Relaxed structures from a DFT study of the recoil ejection of Cl from the surface of initially bare Ru(0001), then modified (added Cl: 7.9 per nm²)

They can include metastable forms, forms that only their symmetry keeps from distorting, and reference structures, such as a clean host or a free molecule. Many lattices were held, and may come from another functional. Learned potentials proposed many of the starting structures, and made any amorphous part.

A slab (6 Cl and 60 Ru atoms), relaxed in r2SCAN with the first 24 atoms held:
66
Lattice="9.3427 0 0 -4.6713 8.091 0 0 0 24.5" pbc="T T F"
Ru 3.114 0 2
Ru 7.786 0 2
Ru 0.779 1.349 2
Ru 5.45 1.349 2
Ru -1.557 2.697 2
Ru 3.114 2.697 2
Ru 0.779 4.045 2
Ru 5.45 4.045 2
Ru -1.557 5.394 2
Ru 3.114 5.394 2
Ru -3.893 6.742 2
Ru 0.779 6.742 2
Ru 1.557 0 4.126
Ru 6.229 0 4.126
Ru -0.779 1.349 4.126
Ru 3.893 1.349 4.126
Ru 1.557 2.697 4.126
Ru 6.229 2.697 4.126
Ru -0.779 4.045 4.126
Ru 3.893 4.045 4.126
Ru -3.114 5.394 4.126
Ru 1.557 5.394 4.126
Ru -0.779 6.742 4.126
Ru 3.893 6.742 4.126
Ru 0.77 1.351 6.248
Ru 7.779 0.005 6.257
Ru 5.45 1.334 6.264
Ru 3.112 2.702 6.254
Ru 7.784 2.691 6.278
Ru 0.775 4.042 6.277
Ru 5.455 4.041 6.253
Ru -1.552 5.393 6.273
Ru 3.115 5.383 6.265
Ru -3.887 6.737 6.264
Ru 0.774 6.742 6.265
Ru -1.557 8.087 6.271
Ru 1.558 0 8.399
Ru 6.238 0.008 8.422
Ru 3.891 1.355 8.4
Ru 8.56 1.352 8.415
Ru 1.567 2.691 8.41
Ru 6.234 2.686 8.425
Ru 3.884 4.04 8.407
Ru 1.565 5.382 8.426
Ru 6.225 5.383 8.411
Ru 3.884 6.744 8.386
Ru -0.782 4.029 8.456
Ru -0.786 6.749 8.459
Ru 0.757 1.375 10.428
Ru 5.464 4.046 10.435
Ru 0.787 6.726 10.444
Ru -3.89 6.753 10.422
Ru 3.073 0.043 10.509
Ru 5.422 1.326 10.458
Ru 3.118 2.71 10.461
Ru 0.826 4.061 10.473
Ru -1.558 5.391 10.473
Ru 3.158 5.423 10.463
Ru 3.121 8.046 10.459
Ru 7.751 2.649 10.581
Cl 3.976 1.573 12.435
Cl 0.199 5.419 12.425
Cl 6.508 3.689 12.526
Cl 3.187 6.736 12.522
Cl -2.7 7.021 12.483
Cl 0.007 1.973 12.567
